Relaxed structures from a DFT study of randomly placed B atoms on Si sites in TiSi2 (Fddd); 11.9 per 100 lattice sites, or 18% of the Si sites

They can include metastable forms, forms that only their symmetry keeps from distorting, and reference structures, such as a clean host or a free molecule. Many lattices were held, and may come from another functional. Learned potentials proposed many of the starting structures, and made any amorphous part.

A periodic cell (140 Si and 70 Ti atoms), relaxed in PBEsol with the lattice free:
210
Lattice="-4.7519 -12.2522 4.2443 4.7598 4.0921 12.7649 -11.8976 8.1791 4.2558" pbc="T T T"
Si -1.187 -3.376 2.124
Ti -3.567 -2.039 2.126
Si -1.189 -0.703 2.127
Si -3.568 0.71 2.126
Si -4.752 -10.917 4.246
Ti -4.754 -8.167 4.247
Si -2.376 -6.832 4.248
Si -4.755 -5.419 4.248
Ti -7.135 -4.081 4.249
Ti -2.377 -4.083 4.25
Si -4.756 -2.746 4.251
Si -7.136 -1.332 4.25
Si -2.378 -1.334 4.252
Ti -4.757 0.004 4.252
Ti 0.001 0.002 4.253
Si -7.137 1.34 4.253
Si -2.378 1.339 4.254
Si -9.516 2.755 4.252
Si -4.758 2.752 4.254
Ti -7.138 4.091 4.254
Si -9.518 5.428 4.255
Ti -5.942 -10.207 6.373
Si -8.321 -8.869 6.373
Si -3.563 -8.871 6.374
Si -10.7 -7.455 6.372
Si -5.942 -7.457 6.374
Ti -8.322 -6.12 6.375
Ti -3.564 -6.123 6.376
Si -10.702 -4.782 6.375
Si -5.944 -4.784 6.376
Si -1.186 -4.786 6.377
Si -8.322 -3.371 6.376
Si -3.565 -3.372 6.377
Ti -10.703 -2.034 6.377
Ti -5.945 -2.036 6.378
Ti -1.187 -2.038 6.379
Si -13.083 -0.695 6.377
Si -8.325 -0.697 6.378
Si -3.567 -0.699 6.379
Si -10.704 0.716 6.378
Si -5.946 0.714 6.379
Si -1.187 0.712 6.38
Ti -3.568 2.049 6.381
Ti 1.19 2.047 6.383
Ti -13.084 2.053 6.379
Ti -8.326 2.051 6.38
Si -10.706 3.389 6.38
Si -5.947 3.387 6.381
Si -1.189 3.386 6.383
Si -8.326 4.801 6.381
Si -3.568 4.799 6.382
Ti -10.707 6.138 6.382
Ti -5.949 6.136 6.383
Si -4.752 -9.502 8.499
Ti -7.132 -8.163 8.499
Ti -2.374 -8.165 8.501
Si -9.511 -6.827 8.501
Si -4.753 -6.828 8.502
Si -11.891 -5.413 8.5
Si -7.133 -5.415 8.502
Si -2.374 -5.417 8.503
Ti -14.271 -4.075 8.501
Ti -9.513 -4.077 8.502
Ti -4.755 -4.079 8.503
Ti 0.003 -4.081 8.504
Si -11.892 -2.74 8.502
Si -7.134 -2.742 8.503
Si -2.376 -2.744 8.505
Si -14.271 -1.326 8.502
Si -9.514 -1.329 8.503
Si -4.755 -1.33 8.505
Si 0.003 -1.332 8.506
Ti -11.893 0.01 8.504
Ti -7.136 0.008 8.505
Ti -2.377 0.006 8.506
Si -9.515 1.345 8.505
Si -4.757 1.343 8.507
Si 0.002 1.341 8.509
Si -11.894 2.758 8.506
Si -7.136 2.757 8.507
Si -2.378 2.755 8.508
Si 2.38 2.753 8.51
Ti -9.516 4.094 8.507
Ti -4.758 4.093 8.508
Ti 0 4.091 8.51
Si -11.895 5.431 8.508
Si -7.138 5.43 8.509
Si -2.379 5.427 8.51
Si -9.517 6.843 8.508
Si -3.562 -7.456 10.628
Ti -5.942 -6.118 10.629
Ti -1.184 -6.12 10.63
Si -13.08 -4.778 10.628
Si -8.322 -4.78 10.629
Si -3.564 -4.782 10.63
Si -15.459 -3.365 10.627
Si -10.701 -3.367 10.629
Si -5.943 -3.369 10.63
Si -1.185 -3.37 10.631
Ti -13.081 -2.03 10.63
Ti -8.323 -2.032 10.631
Ti -3.565 -2.034 10.632
Ti 1.193 -2.036 10.634
Si -10.703 -0.694 10.631
Si -5.944 -0.696 10.632
Si -1.187 -0.697 10.634
Si -13.082 0.72 10.63
Si -8.324 0.718 10.632
Si -3.565 0.716 10.633
Si 1.193 0.715 10.635
Ti -10.704 2.055 10.633
Ti -5.946 2.053 10.634
Ti -1.187 2.051 10.636
Si -8.325 3.392 10.634
Si -3.568 3.389 10.636
Si 1.191 3.387 10.637
Si -10.704 4.804 10.634
Si -5.947 4.803 10.635
Si -1.188 4.801 10.637
Ti -8.327 6.14 10.636
Ti -3.568 6.138 10.638
Si -10.706 7.478 10.636
Si -5.948 7.476 10.638
Si -8.327 8.889 10.637
Si -2.373 -6.826 12.756
Si -9.511 -5.411 12.754
Si -4.752 -5.413 12.755
Si 0.006 -5.414 12.757
Ti -11.891 -4.073 12.755
Ti -7.132 -4.075 12.756
Ti -2.374 -4.077 12.758
Si -14.27 -2.736 12.755
Si -9.512 -2.738 12.757
Si -4.754 -2.74 12.758
Si 0.005 -2.742 12.759
Si -11.892 -1.324 12.757
Si -7.133 -1.326 12.758
Si -2.375 -1.328 12.759
Ti -9.513 0.012 12.758
Ti -4.755 0.01 12.759
Ti 0.003 0.008 12.761
Si -11.893 1.348 12.759
Si -7.135 1.347 12.76
Si -2.376 1.345 12.761
Si 2.381 1.343 12.763
Si -9.514 2.761 12.76
Si -4.756 2.758 12.761
Si 0.002 2.756 12.763
Ti -7.136 4.096 12.761
Ti -2.378 4.095 12.763
Ti 2.381 4.093 12.765
Si -9.515 5.434 12.762
Si -4.757 5.431 12.763
Si 0.001 5.429 12.765
Si -7.136 6.845 12.763
Si -2.379 6.843 12.765
Ti -9.517 8.183 12.764
Ti -4.758 8.181 12.765
Si -7.137 9.518 12.766
Si -1.182 -7.453 14.882
Ti -3.562 -6.117 14.884
Si -5.942 -4.778 14.883
Si -1.184 -4.78 14.885
Si -8.321 -3.365 14.883
Si -3.562 -3.366 14.884
Si 1.195 -3.369 14.885
Ti -10.701 -2.028 14.884
Ti -5.943 -2.03 14.886
Ti -1.185 -2.032 14.887
Si -13.08 -0.689 14.884
Si -8.322 -0.692 14.885
Si -3.565 -0.693 14.886
Si 1.194 -0.696 14.887
Si -10.701 0.722 14.885
Si -5.943 0.72 14.886
Si -1.185 0.717 14.887
Ti -8.324 2.057 14.888
Ti -3.566 2.054 14.889
Si -10.703 3.395 14.888
Si -5.945 3.393 14.889
Si -1.187 3.391 14.89
Si -8.324 4.807 14.888
Si -3.566 4.804 14.89
Ti -5.946 6.141 14.891
Ti -1.188 6.139 14.892
Si -8.326 7.479 14.891
Si -3.568 7.478 14.892
Si -5.947 8.891 14.892
Ti -8.327 10.228 14.893
Si -2.372 -5.411 17.01
Ti -4.752 -4.073 17.011
Si -7.132 -2.736 17.011
Si -2.374 -2.739 17.012
Si -9.511 -1.323 17.011
Si -4.753 -1.325 17.012
Ti -11.891 0.016 17.011
Ti -7.133 0.014 17.013
Si -4.754 1.349 17.015
Si -9.512 1.351 17.013
Si -7.134 2.762 17.014
Ti -9.514 4.1 17.015
Ti -4.756 4.098 17.016
Si -7.135 5.435 17.016
Si -9.514 6.849 17.016
Ti -7.136 8.185 17.018
Si -7.137 10.934 17.02
Ti -8.321 -2.026 19.139
Si -10.701 -0.688 19.139
Si -8.321 0.724 19.14
Ti -10.701 2.06 19.141
